Relaxed structures from a DFT study of the etch step HCl(g) → Cl (on 1 Ga) + H (on 1 OH) (HCl splitting its H-Cl bond, starting over Ga and O) on hydroxylated β-Ga2O3(010), with 5.8 terminal OH and 5.8 bridging OH per nm²

They can include metastable forms, forms that only their symmetry keeps from distorting, and reference structures, such as a clean host or a free molecule. Many lattices were held, and may come from another functional. Learned potentials proposed many of the starting structures, and made any amorphous part.

A slab (1 Cl, 48 Ga, 33 H and 88 O atoms), relaxed in r2SCAN+rVV10 with the first 64 atoms held:
170
Lattice="11.595 0 0 -2.9132 11.8541 0 0 0 27.5" pbc="T T F"
H 0.086 2.013 6
H 5.876 2.017 6.003
H 3.481 5.823 6.08
H 9.279 5.826 6.08
H 0.776 6.104 6.14
H 6.575 6.106 6.142
H 3.143 9.469 6.338
H 8.938 9.467 6.337
O 2.661 6.245 6.365
O 8.458 6.245 6.366
O -0.102 5.953 6.536
O 5.697 5.956 6.537
O 2.764 10.25 6.752
O 8.56 10.249 6.751
O -0.211 1.915 6.909
O 5.583 1.913 6.912
H -0.789 7.461 7.334
H 5.008 7.463 7.335
H 4.661 0.448 7.402
H 10.461 0.448 7.402
H -1.98 11.414 7.382
H 3.818 11.414 7.382
H 4.384 3.201 7.571
H 10.173 3.206 7.567
Ga 0.117 4.928 8.009
Ga 5.914 4.929 8.009
Ga 2.827 6.977 7.999
Ga 8.624 6.977 8
O 1.466 0.061 8.066
O 7.263 0.061 8.067
O -1.32 7.886 8.054
O 4.477 7.888 8.054
O 1.3 11.826 8.139
O 7.098 11.827 8.137
O 1.547 3.789 8.156
O 7.344 3.789 8.156
O 4.306 3.982 8.152
O 10.102 3.982 8.155
O 1.374 8.075 8.207
O 7.172 8.075 8.207
Ga 1.709 9.922 8.244
Ga 7.506 9.922 8.243
Ga 1.116 1.959 8.26
Ga 6.912 1.959 8.261
Ga 2.921 4.041 9.534
Ga 8.717 4.042 9.535
Ga 4.236 1.048 9.645
Ga 10.034 1.049 9.644
O 2.686 2.036 9.598
O 8.483 2.036 9.598
O 0.06 5.902 9.586
O 5.857 5.903 9.587
O 2.857 5.961 9.554
O 8.654 5.961 9.555
Ga -0.029 7.827 9.558
Ga 5.768 7.827 9.558
O 0.17 9.835 9.603
O 5.967 9.835 9.604
Ga -1.381 10.825 9.586
Ga 4.416 10.825 9.586
O 2.834 9.941 9.747
O 8.632 9.941 9.747
O 0.026 1.931 9.768
O 5.823 1.93 9.769
O 1.549 3.857 11.148
O 7.338 3.856 11.138
O 4.14 3.979 11.083
O 9.944 3.98 11.059
Ga -0.034 4.842 11.086
Ga 5.752 4.846 11.09
Ga 2.904 6.989 11.089
Ga 8.697 7.008 11.074
O -1.29 7.893 11.052
O 4.508 7.883 11.053
O 1.329 8.002 11.148
O 7.12 8.009 11.144
O -1.394 11.827 11.142
O 4.278 0.036 11.188
O 10.074 0.048 11.195
Ga 1.331 1.89 11.216
Ga 7.123 1.878 11.227
Ga 1.559 9.978 11.219
Ga 7.338 9.988 11.212
O 4.393 11.819 11.159
Ga 2.999 4.046 12.649
Ga 8.769 4.053 12.58
O 0.044 5.895 12.607
O 5.816 5.885 12.617
O 2.82 5.969 12.627
O 8.612 5.974 12.6
Ga -0.119 7.809 12.584
Ga 5.675 7.811 12.589
Ga 4.355 1.054 12.731
Ga 10.148 1.07 12.741
O 0.165 1.941 12.737
O 2.775 2.048 12.665
O 8.564 2.062 12.668
O 0.112 9.788 12.665
O 5.904 9.812 12.656
O 2.73 9.907 12.745
O 8.512 9.93 12.745
Ga -1.464 10.787 12.66
Ga 4.326 10.812 12.714
O 5.957 1.942 12.752
O 10.052 4.009 14.032
O 4.399 7.906 14.048
Ga 0.069 4.853 14.125
Ga 8.607 6.971 14.146
O -1.403 7.89 14.052
Ga 1.437 1.908 14.22
O 1.636 3.89 14.203
O 7.403 3.922 14.193
O 4.206 3.975 14.153
Ga 5.795 4.862 14.151
Ga 2.836 6.964 14.177
O 1.259 7.957 14.212
O 7.055 7.969 14.166
Ga 7.245 9.965 14.226
O -1.43 11.82 14.2
O 1.384 11.843 14.24
O 10.106 0.047 14.289
Ga 7.208 1.912 14.265
Ga 1.504 9.929 14.256
O 4.376 11.833 14.26
O 0.048 2.043 15.614
O 8.57 2.165 15.64
Ga 8.953 4.028 15.555
O 0.102 5.941 15.632
O 5.917 5.979 15.635
Ga -0.277 7.828 15.566
Ga 5.52 7.863 15.567
O 5.908 9.717 15.628
O 2.777 2 15.664
O 5.874 1.955 15.695
O 2.928 5.949 15.711
O 8.636 5.937 15.695
O 0.084 9.708 15.683
Ga -1.38 10.766 15.681
Ga 4.3 0.993 15.793
Ga 10.035 1.109 15.822
Ga 3.068 3.977 15.798
O 2.803 9.914 15.777
O 8.586 9.884 15.801
Ga 4.458 10.83 15.822
H 5.671 2.795 16.196
H 0.208 2.719 16.307
H -0.262 5.439 16.4
H 5.473 5.473 16.363
H 9.209 6.42 16.366
H 3.392 6.465 16.426
H 2.269 10.332 16.499
H 8.038 10.369 16.466
O 4.707 3.978 16.833
H 1.789 1.029 16.862
O 10.177 4.045 16.954
O -1.364 7.535 17.051
O 4.51 7.579 17.098
O 1.469 0.14 17.197
O 10.454 0.076 17.289
H -1.871 8.306 17.326
O 1.609 11.811 17.281
O 4.772 11.633 17.412
H 0.501 0.237 17.467
H 4.164 8.369 17.525
H 6.994 0.414 17.634
Cl 1.687 3.913 17.646
H 4.485 3.937 17.771
H 9.865 4.256 17.838
H 0.82 11.694 17.819
H 6.711 11.755 17.771

A slab (1 Cl, 48 Ga, 33 H and 88 O atoms), relaxed in r2SCAN+rVV10 with the first 64 atoms held:
170
Lattice="11.595 0 0 -2.9132 11.8541 0 0 0 27.5" pbc="T T F"
H 0.086 2.013 6
H 5.876 2.017 6.003
H 3.481 5.823 6.08
H 9.279 5.826 6.08
H 0.776 6.104 6.14
H 6.575 6.106 6.142
H 3.143 9.469 6.338
H 8.938 9.467 6.337
O 2.661 6.245 6.365
O 8.458 6.245 6.366
O -0.102 5.953 6.536
O 5.697 5.956 6.537
O 2.764 10.25 6.752
O 8.56 10.249 6.751
O -0.211 1.915 6.909
O 5.583 1.913 6.912
H -0.789 7.461 7.334
H 5.008 7.463 7.335
H 4.661 0.448 7.402
H 10.461 0.448 7.402
H -1.98 11.414 7.382
H 3.818 11.414 7.382
H 4.384 3.201 7.571
H 10.173 3.206 7.567
Ga 0.117 4.928 8.009
Ga 5.914 4.929 8.009
Ga 2.827 6.977 7.999
Ga 8.624 6.977 8
O 1.466 0.061 8.066
O 7.263 0.061 8.067
O -1.32 7.886 8.054
O 4.477 7.888 8.054
O 1.3 11.826 8.139
O 7.098 11.827 8.137
O 1.547 3.789 8.156
O 7.344 3.789 8.156
O 4.306 3.982 8.152
O 10.102 3.982 8.155
O 1.374 8.075 8.207
O 7.172 8.075 8.207
Ga 1.709 9.922 8.244
Ga 7.506 9.922 8.243
Ga 1.116 1.959 8.26
Ga 6.912 1.959 8.261
Ga 2.921 4.041 9.534
Ga 8.717 4.042 9.535
Ga 4.236 1.048 9.645
Ga 10.034 1.049 9.644
O 2.686 2.036 9.598
O 8.483 2.036 9.598
O 0.06 5.902 9.586
O 5.857 5.903 9.587
O 2.857 5.961 9.554
O 8.654 5.961 9.555
Ga -0.029 7.827 9.558
Ga 5.768 7.827 9.558
O 0.17 9.835 9.603
O 5.967 9.835 9.604
Ga -1.381 10.825 9.586
Ga 4.416 10.825 9.586
O 2.834 9.941 9.747
O 8.632 9.941 9.747
O 0.026 1.931 9.768
O 5.823 1.93 9.769
O -1.293 7.893 11.046
O 4.504 7.888 11.047
O 1.543 3.847 11.14
O 7.342 3.847 11.137
O 4.149 3.972 11.055
O 9.949 3.969 11.053
Ga -0.037 4.839 11.077
Ga 5.761 4.838 11.076
Ga 2.898 7.002 11.081
Ga 8.695 7.006 11.078
O 1.327 8.016 11.149
O 7.125 8.016 11.145
O 4.274 0.045 11.195
O 10.074 0.048 11.196
Ga 1.325 1.869 11.228
Ga 7.124 1.869 11.227
Ga 1.556 9.991 11.223
Ga 7.35 9.991 11.222
O -1.4 11.812 11.166
O 4.395 11.813 11.164
Ga 2.984 4.04 12.578
Ga 8.781 4.04 12.573
O 0.047 5.907 12.583
O 5.845 5.905 12.581
O 2.812 5.96 12.606
O 8.617 5.959 12.598
Ga -0.131 7.825 12.58
Ga 5.669 7.823 12.582
Ga 4.352 1.058 12.747
Ga 10.149 1.057 12.75
O 2.771 2.055 12.676
O 8.57 2.056 12.671
O 0.098 9.803 12.681
O 5.895 9.803 12.665
Ga -1.476 10.816 12.73
Ga 4.323 10.815 12.727
O 0.172 1.921 12.76
O 5.966 1.928 12.754
O 2.711 9.935 12.763
O 8.508 9.934 12.763
O 4.295 4.002 14.02
O 10.095 3.996 14.014
O -1.423 7.86 14.034
O 4.373 7.856 14.034
Ga 0.083 4.894 14.105
Ga 5.882 4.897 14.107
O 1.642 3.911 14.184
O 7.439 3.909 14.176
Ga 8.591 6.95 14.151
Ga 2.792 6.953 14.16
O 1.235 7.948 14.194
O 7.035 7.943 14.179
O 4.259 0.029 14.279
O 10.068 0.028 14.28
Ga 1.412 1.898 14.278
Ga 7.211 1.901 14.27
Ga 1.455 9.955 14.261
Ga 7.249 9.951 14.257
O -1.43 11.822 14.293
O 4.373 11.834 14.279
Ga 3.216 4.003 15.544
Ga 9.015 3.997 15.537
O 0.098 5.944 15.646
O 5.899 5.955 15.639
Ga -0.322 7.826 15.559
Ga 5.474 7.848 15.561
O 5.852 9.689 15.621
O 0.026 1.973 15.67
O 5.824 1.981 15.661
O 2.778 2.172 15.668
O 8.579 2.169 15.664
O 2.849 5.886 15.704
O 8.64 5.875 15.688
O 0.055 9.68 15.681
Ga 4.215 1.036 15.843
O 2.761 9.915 15.755
O 8.537 9.89 15.787
Ga -1.408 10.806 15.847
Ga 4.419 10.818 15.838
Ga 10.011 1.027 15.851
H 5.764 2.758 16.25
H -0.035 2.754 16.255
H -0.364 5.437 16.365
H 5.438 5.455 16.36
H 3.387 6.416 16.385
H 9.171 6.418 16.368
H 2.249 10.346 16.482
H 7.996 10.337 16.49
O 4.555 4.046 16.895
O 10.353 4.048 16.892
O -1.484 7.511 16.993
O 4.38 7.503 17.03
H -1.964 8.288 17.299
O 7.34 11.831 17.309
O 1.533 11.851 17.31
H 3.883 8.251 17.383
H 0.747 9.328 17.547
O -1.218 11.544 17.483
O 4.585 11.578 17.462
H 0.662 11.742 17.737
H 6.467 11.681 17.719
H 0.867 0.085 17.787
H 6.665 0.114 17.759
H 4.257 4.063 17.809
H 10.054 4.057 17.807
Cl 1.351 8.596 18.437

A slab (1 Cl, 48 Ga, 33 H and 88 O atoms), relaxed in r2SCAN+rVV10 with the first 64 atoms held:
170
Lattice="11.595 0 0 -2.9132 11.8541 0 0 0 27.5" pbc="T T F"
H 0.086 2.013 6
H 5.876 2.017 6.003
H 3.481 5.823 6.08
H 9.279 5.826 6.08
H 0.776 6.104 6.14
H 6.575 6.106 6.142
H 3.143 9.469 6.338
H 8.938 9.467 6.337
O 2.661 6.245 6.365
O 8.458 6.245 6.366
O -0.102 5.953 6.536
O 5.697 5.956 6.537
O 2.764 10.25 6.752
O 8.56 10.249 6.751
O -0.211 1.915 6.909
O 5.583 1.913 6.912
H -0.789 7.461 7.334
H 5.008 7.463 7.335
H 4.661 0.448 7.402
H 10.461 0.448 7.402
H -1.98 11.414 7.382
H 3.818 11.414 7.382
H 4.384 3.201 7.571
H 10.173 3.206 7.567
Ga 0.117 4.928 8.009
Ga 5.914 4.929 8.009
Ga 2.827 6.977 7.999
Ga 8.624 6.977 8
O 1.466 0.061 8.066
O 7.263 0.061 8.067
O -1.32 7.886 8.054
O 4.477 7.888 8.054
O 1.3 11.826 8.139
O 7.098 11.827 8.137
O 1.547 3.789 8.156
O 7.344 3.789 8.156
O 4.306 3.982 8.152
O 10.102 3.982 8.155
O 1.374 8.075 8.207
O 7.172 8.075 8.207
Ga 1.709 9.922 8.244
Ga 7.506 9.922 8.243
Ga 1.116 1.959 8.26
Ga 6.912 1.959 8.261
Ga 2.921 4.041 9.534
Ga 8.717 4.042 9.535
Ga 4.236 1.048 9.645
Ga 10.034 1.049 9.644
O 2.686 2.036 9.598
O 8.483 2.036 9.598
O 0.06 5.902 9.586
O 5.857 5.903 9.587
O 2.857 5.961 9.554
O 8.654 5.961 9.555
Ga -0.029 7.827 9.558
Ga 5.768 7.827 9.558
O 0.17 9.835 9.603
O 5.967 9.835 9.604
Ga -1.381 10.825 9.586
Ga 4.416 10.825 9.586
O 2.834 9.941 9.747
O 8.632 9.941 9.747
O 0.026 1.931 9.768
O 5.823 1.93 9.769
O -1.289 7.885 11.048
O 7.338 3.854 11.135
O 4.139 3.974 11.088
O 9.943 3.976 11.057
Ga -0.035 4.836 11.083
Ga 5.754 4.844 11.088
Ga 2.904 6.99 11.088
Ga 8.699 7.003 11.077
O 4.511 7.879 11.052
O 1.331 8.003 11.141
O 7.125 8.009 11.144
O 4.273 0.047 11.194
O 10.071 0.048 11.19
Ga 1.33 1.885 11.207
Ga 7.12 1.878 11.227
O 1.552 3.853 11.154
Ga 1.556 9.983 11.214
Ga 7.345 9.99 11.219
O -1.395 11.828 11.151
O 4.389 11.819 11.163
Ga 2.993 4.051 12.648
Ga 8.771 4.051 12.581
O 0.052 5.887 12.6
O 5.812 5.881 12.615
O 2.821 5.971 12.631
O 8.606 5.965 12.599
Ga -0.117 7.807 12.577
Ga 5.69 7.816 12.584
O 0.105 9.798 12.648
Ga 4.355 1.067 12.733
Ga 10.133 1.065 12.735
O 0.142 1.958 12.712
O 2.765 2.057 12.699
O 8.557 2.061 12.667
O 5.911 9.815 12.651
O 2.724 9.914 12.739
O 8.519 9.939 12.747
Ga -1.464 10.807 12.695
Ga 4.329 10.805 12.719
O 5.955 1.954 12.757
O 10.068 4.005 14.029
O -1.411 7.869 14.028
O 4.415 7.919 14.035
Ga 0.072 4.876 14.135
Ga 5.806 4.854 14.145
O 4.294 0 14.241
Ga 1.37 1.903 14.19
O 7.41 3.914 14.191
O 4.19 3.994 14.171
Ga 2.837 7.014 14.154
Ga 8.604 6.958 14.151
O 1.24 7.953 14.165
O 7.065 7.971 14.163
Ga 1.462 9.929 14.226
Ga 7.274 9.975 14.245
O -1.421 11.843 14.231
O 10.097 0.054 14.275
Ga 7.22 1.906 14.269
O 1.633 3.877 14.25
O 4.357 11.828 14.273
O 0.074 1.989 15.647
O 8.586 2.154 15.639
Ga 8.971 4.009 15.554
O 0.115 5.97 15.634
O 5.928 5.985 15.614
Ga -0.305 7.857 15.553
Ga 5.545 7.872 15.552
O 0.066 9.715 15.623
O 5.902 9.725 15.609
O 2.838 1.993 15.719
O 5.862 1.986 15.677
O 8.645 5.913 15.695
O 2.935 6.047 15.722
O 2.785 9.859 15.72
Ga 4.394 0.903 15.831
Ga 10.041 1.066 15.847
Ga 3.086 4.117 15.797
O 8.578 9.925 15.792
Ga -1.377 10.839 15.795
Ga 4.432 10.798 15.822
H 5.641 2.822 16.185
H 0.137 2.731 16.285
H -0.263 5.471 16.398
H 5.51 5.487 16.361
H 9.201 6.411 16.373
H 3.427 6.57 16.424
H 2.297 1.705 16.495
H 2.258 10.184 16.485
H 8.029 10.39 16.479
O 4.721 4.016 16.824
O 10.253 4.046 16.908
O -1.391 7.545 17.032
O 4.555 7.589 17.098
O 1.725 0.021 17.286
O 10.303 0.003 17.297
H -1.874 8.318 17.34
O 1.62 11.786 17.346
O 4.611 11.502 17.472
Cl 1.743 3.933 17.63
H 4.289 8.378 17.582
H 0.859 0.201 17.683
H 0.739 11.668 17.738
H 6.521 11.688 17.707
H 6.708 0.058 17.788
H 4.506 3.959 17.762
H 9.974 4.075 17.827

A slab (1 Cl, 48 Ga, 33 H and 88 O atoms), relaxed in r2SCAN+rVV10 with the first 64 atoms held:
170
Lattice="11.595 0 0 -2.9132 11.8541 0 0 0 27.5" pbc="T T F"
H 0.086 2.013 6
H 5.876 2.017 6.003
H 3.481 5.823 6.08
H 9.279 5.826 6.08
H 0.776 6.104 6.14
H 6.575 6.106 6.142
H 3.143 9.469 6.338
H 8.938 9.467 6.337
O 2.661 6.245 6.365
O 8.458 6.245 6.366
O -0.102 5.953 6.536
O 5.697 5.956 6.537
O 2.764 10.25 6.752
O 8.56 10.249 6.751
O -0.211 1.915 6.909
O 5.583 1.913 6.912
H -0.789 7.461 7.334
H 5.008 7.463 7.335
H 4.661 0.448 7.402
H 10.461 0.448 7.402
H -1.98 11.414 7.382
H 3.818 11.414 7.382
H 4.384 3.201 7.571
H 10.173 3.206 7.567
Ga 0.117 4.928 8.009
Ga 5.914 4.929 8.009
Ga 2.827 6.977 7.999
Ga 8.624 6.977 8
O 1.466 0.061 8.066
O 7.263 0.061 8.067
O -1.32 7.886 8.054
O 4.477 7.888 8.054
O 1.3 11.826 8.139
O 7.098 11.827 8.137
O 1.547 3.789 8.156
O 7.344 3.789 8.156
O 4.306 3.982 8.152
O 10.102 3.982 8.155
O 1.374 8.075 8.207
O 7.172 8.075 8.207
Ga 1.709 9.922 8.244
Ga 7.506 9.922 8.243
Ga 1.116 1.959 8.26
Ga 6.912 1.959 8.261
Ga 2.921 4.041 9.534
Ga 8.717 4.042 9.535
Ga 4.236 1.048 9.645
Ga 10.034 1.049 9.644
O 2.686 2.036 9.598
O 8.483 2.036 9.598
O 0.06 5.902 9.586
O 5.857 5.903 9.587
O 2.857 5.961 9.554
O 8.654 5.961 9.555
Ga -0.029 7.827 9.558
Ga 5.768 7.827 9.558
O 0.17 9.835 9.603
O 5.967 9.835 9.604
Ga -1.381 10.825 9.586
Ga 4.416 10.825 9.586
O 2.834 9.941 9.747
O 8.632 9.941 9.747
O 0.026 1.931 9.768
O 5.823 1.93 9.769
O -1.287 7.884 11.049
O 7.339 3.858 11.136
O 4.143 3.977 11.087
O 9.944 3.978 11.058
Ga -0.032 4.837 11.084
Ga 5.755 4.849 11.092
Ga 2.907 6.991 11.086
Ga 8.7 7.004 11.077
O 4.513 7.883 11.053
O 1.33 7.999 11.139
O 7.127 8.012 11.149
O 4.276 0.044 11.193
O 10.071 0.05 11.193
Ga 1.331 1.884 11.207
Ga 7.119 1.883 11.224
O 1.555 3.852 11.151
Ga 1.552 9.98 11.212
Ga 7.349 9.993 11.227
O -1.395 11.826 11.151
O 4.39 11.825 11.155
Ga 2.998 4.05 12.647
Ga 8.775 4.056 12.581
O 0.047 5.876 12.61
O 5.818 5.891 12.618
O 2.825 5.968 12.625
O 8.603 5.969 12.601
Ga -0.116 7.799 12.579
Ga 5.69 7.827 12.588
O 0.108 9.793 12.647
Ga 4.357 1.059 12.735
Ga 10.136 1.069 12.737
O 0.147 1.96 12.715
O 5.948 1.965 12.749
O 2.772 2.054 12.69
O 8.557 2.068 12.666
O 5.913 9.819 12.659
O 2.727 9.908 12.734
Ga -1.461 10.802 12.694
Ga 4.33 10.804 12.699
O 8.517 9.944 12.76
O 10.059 3.992 14.041
O -1.414 7.872 14.024
O 4.412 7.918 14.038
Ga 0.067 4.857 14.143
Ga 5.802 4.863 14.147
Ga 1.391 1.899 14.185
Ga 7.22 1.927 14.249
O 1.638 3.875 14.239
O 7.41 3.921 14.193
O 4.194 3.993 14.17
Ga 2.836 7.003 14.151
Ga 8.599 6.964 14.151
O 1.241 7.942 14.161
O 7.068 7.993 14.188
Ga 1.465 9.915 14.222
O -1.411 11.842 14.222
O 1.394 11.843 14.246
O 4.348 11.848 14.236
O 10.092 0.069 14.282
Ga 7.291 9.992 14.279
O 0.09 2.003 15.639
Ga 8.962 4.012 15.567
O 0.097 5.962 15.639
O 5.924 5.99 15.618
Ga -0.316 7.85 15.553
Ga 5.533 7.876 15.558
O 0.078 9.699 15.622
O 5.883 9.733 15.635
O 2.859 1.994 15.706
O 5.872 2.019 15.679
O 8.571 2.141 15.664
O 8.635 5.917 15.69
O 2.93 6.03 15.714
O 2.808 9.84 15.727
Ga 4.413 0.908 15.828
Ga 3.074 4.095 15.796
O 8.59 9.994 15.833
Ga 4.426 10.826 15.776
Ga -1.341 10.862 15.803
Ga 10.073 1.086 15.858
H 5.612 2.863 16.164
H 0.279 2.634 16.366
H -0.273 5.465 16.407
H 5.501 5.492 16.362
H 9.188 6.42 16.368
H 3.427 6.548 16.416
H 2.321 1.571 16.455
H 2.252 10.183 16.465
H 8.049 10.496 16.516
O 4.713 4.018 16.825
O 10.198 4.044 16.951
O -1.428 7.562 17.019
H 7.416 0.88 17.087
O 4.542 7.566 17.102
O 1.81 0.164 17.188
H -1.942 8.338 17.27
O 1.617 11.772 17.344
O 4.429 11.796 17.325
O 7.309 11.827 17.278
Cl 1.709 3.938 17.608
H 4.209 8.342 17.561
H 6.423 11.641 17.629
H 5.435 0.028 17.696
H -0.335 11.751 17.719
H 4.499 3.947 17.763
H 9.884 4.171 17.851

A slab (1 Cl, 48 Ga, 33 H and 88 O atoms), relaxed in r2SCAN+rVV10 with the first 64 atoms held:
170
Lattice="11.595 0 0 -2.9132 11.8541 0 0 0 27.5" pbc="T T F"
H 0.086 2.013 6
H 5.876 2.017 6.003
H 3.481 5.823 6.08
H 9.279 5.826 6.08
H 0.776 6.104 6.14
H 6.575 6.106 6.142
H 3.143 9.469 6.338
H 8.938 9.467 6.337
O 2.661 6.245 6.365
O 8.458 6.245 6.366
O -0.102 5.953 6.536
O 5.697 5.956 6.537
O 2.764 10.25 6.752
O 8.56 10.249 6.751
O -0.211 1.915 6.909
O 5.583 1.913 6.912
H -0.789 7.461 7.334
H 5.008 7.463 7.335
H 4.661 0.448 7.402
H 10.461 0.448 7.402
H -1.98 11.414 7.382
H 3.818 11.414 7.382
H 4.384 3.201 7.571
H 10.173 3.206 7.567
Ga 0.117 4.928 8.009
Ga 5.914 4.929 8.009
Ga 2.827 6.977 7.999
Ga 8.624 6.977 8
O 1.466 0.061 8.066
O 7.263 0.061 8.067
O -1.32 7.886 8.054
O 4.477 7.888 8.054
O 1.3 11.826 8.139
O 7.098 11.827 8.137
O 1.547 3.789 8.156
O 7.344 3.789 8.156
O 4.306 3.982 8.152
O 10.102 3.982 8.155
O 1.374 8.075 8.207
O 7.172 8.075 8.207
Ga 1.709 9.922 8.244
Ga 7.506 9.922 8.243
Ga 1.116 1.959 8.26
Ga 6.912 1.959 8.261
Ga 2.921 4.041 9.534
Ga 8.717 4.042 9.535
Ga 4.236 1.048 9.645
Ga 10.034 1.049 9.644
O 2.686 2.036 9.598
O 8.483 2.036 9.598
O 0.06 5.902 9.586
O 5.857 5.903 9.587
O 2.857 5.961 9.554
O 8.654 5.961 9.555
Ga -0.029 7.827 9.558
Ga 5.768 7.827 9.558
O 0.17 9.835 9.603
O 5.967 9.835 9.604
Ga -1.381 10.825 9.586
Ga 4.416 10.825 9.586
O 2.834 9.941 9.747
O 8.632 9.941 9.747
O 0.026 1.931 9.768
O 5.823 1.93 9.769
O 7.34 3.859 11.136
O 4.142 3.975 11.087
O 9.945 3.98 11.058
Ga -0.031 4.838 11.084
Ga 5.754 4.847 11.091
Ga 2.906 6.99 11.088
Ga 8.699 7.004 11.077
O -1.287 7.883 11.05
O 4.512 7.881 11.054
O 1.331 7.998 11.142
O 7.125 8.01 11.146
O 4.277 0.046 11.194
O 10.07 0.049 11.192
Ga 1.331 1.884 11.207
Ga 7.12 1.882 11.223
O 1.555 3.851 11.152
Ga 1.552 9.981 11.216
Ga 7.347 9.991 11.221
O -1.395 11.826 11.15
O 4.391 11.825 11.155
Ga 3.001 4.048 12.649
Ga 8.774 4.059 12.58
O 0.052 5.877 12.61
O 5.811 5.884 12.619
O 2.823 5.967 12.628
O 8.604 5.972 12.604
Ga -0.115 7.801 12.581
Ga 5.689 7.82 12.588
O 0.11 9.793 12.647
Ga 4.359 1.059 12.739
Ga 10.136 1.069 12.735
O 0.147 1.958 12.715
O 5.948 1.969 12.747
O 2.773 2.052 12.693
O 8.558 2.07 12.666
O 5.911 9.818 12.659
O 2.726 9.91 12.737
Ga -1.46 10.798 12.692
Ga 4.328 10.806 12.702
O 8.517 9.938 12.75
O 10.052 4.001 14.039
O -1.407 7.873 14.033
O 4.408 7.917 14.036
Ga 0.07 4.847 14.137
Ga 1.395 1.89 14.188
Ga 7.214 1.93 14.248
O 1.645 3.868 14.241
O 7.408 3.926 14.198
O 4.194 3.982 14.175
Ga 5.798 4.863 14.151
Ga 2.834 7.002 14.154
Ga 8.603 6.97 14.154
O 1.245 7.954 14.171
O 7.058 7.98 14.174
Ga 1.475 9.926 14.235
O -1.415 11.836 14.219
O 1.395 11.85 14.25
O 4.355 11.85 14.236
O 10.096 0.062 14.281
Ga 7.278 9.978 14.257
O 0.061 2.057 15.603
Ga 8.957 4.021 15.566
O 0.107 5.963 15.62
O 5.922 5.988 15.626
Ga -0.295 7.862 15.554
Ga 5.525 7.875 15.558
O 0.072 9.722 15.62
O 5.892 9.729 15.638
O 2.842 1.953 15.739
O 5.867 2.022 15.679
O 8.568 2.145 15.656
O 8.64 5.932 15.7
O 2.93 6.023 15.712
O 2.817 9.851 15.741
Ga 4.416 0.897 15.849
Ga 10.068 1.099 15.836
Ga 3.067 4.089 15.797
O 8.589 9.926 15.788
Ga 4.437 10.832 15.782
Ga -1.363 10.853 15.804
H 5.608 2.865 16.163
H 0.241 2.698 16.324
H -0.231 5.477 16.405
H 5.493 5.493 16.367
H 9.202 6.425 16.374
H 3.433 6.543 16.412
H 2.29 1.55 16.487
H 2.27 10.26 16.466
H 8.046 10.385 16.48
O 4.698 4.015 16.831
O 10.173 4.023 16.966
O -1.357 7.532 17.044
H 7.46 0.903 17.065
O 4.52 7.565 17.095
O 1.652 0.153 17.204
O 10.334 0.039 17.292
O 1.679 11.706 17.309
O 4.537 11.819 17.316
H -1.777 8.308 17.427
H 4.127 8.341 17.506
H 0.772 0.29 17.588
Cl 1.686 3.939 17.599
H 5.468 0.035 17.695
H 6.555 11.716 17.698
H 4.483 3.938 17.768
H 9.86 4.26 17.844
